Relaxed crystal structures

Yb3TlC (Pm-3m), relaxed in r2SCAN:
{"group": "Pm-3m", "cell": {"a": 4.884}, "sites": [["Yb", "3c", 0, 0.5, 0.5], ["Tl", "1a", 0, 0, 0], ["C", "1b", 0.5, 0.5, 0.5]]}

Ce3TlC (Pm-3m), relaxed in r2SCAN:
{"group": "Pm-3m", "cell": {"a": 5.047}, "sites": [["Ce", "3c", 0, 0.5, 0.5], ["Tl", "1a", 0, 0, 0], ["C", "1b", 0.5, 0.5, 0.5]]}

Yb3TlN (Pm-3m), relaxed in r2SCAN:
{"group": "Pm-3m", "cell": {"a": 4.793}, "sites": [["Yb", "3c", 0, 0.5, 0.5], ["Tl", "1a", 0, 0, 0], ["N", "1b", 0.5, 0.5, 0.5]]}

Yb3TlH (Pm-3m), relaxed in r2SCAN:
{"group": "Pm-3m", "cell": {"a": 4.843}, "sites": [["Yb", "3c", 0, 0.5, 0.5], ["Tl", "1a", 0, 0, 0], ["H", "1b", 0.5, 0.5, 0.5]]}

Lu3TlB (Pm-3m), relaxed in r2SCAN:
{"group": "Pm-3m", "cell": {"a": 4.884}, "sites": [["Lu", "3c", 0, 0.5, 0.5], ["Tl", "1a", 0, 0, 0], ["B", "1b", 0.5, 0.5, 0.5]]}

TlB6 (Pm-3m), relaxed in r2SCAN:
{"group": "Pm-3m", "cell": {"a": 4.241}, "sites": [["Tl", "1a", 0, 0, 0], ["B", "6f", 0.2001, 0.5, 0.5]]}
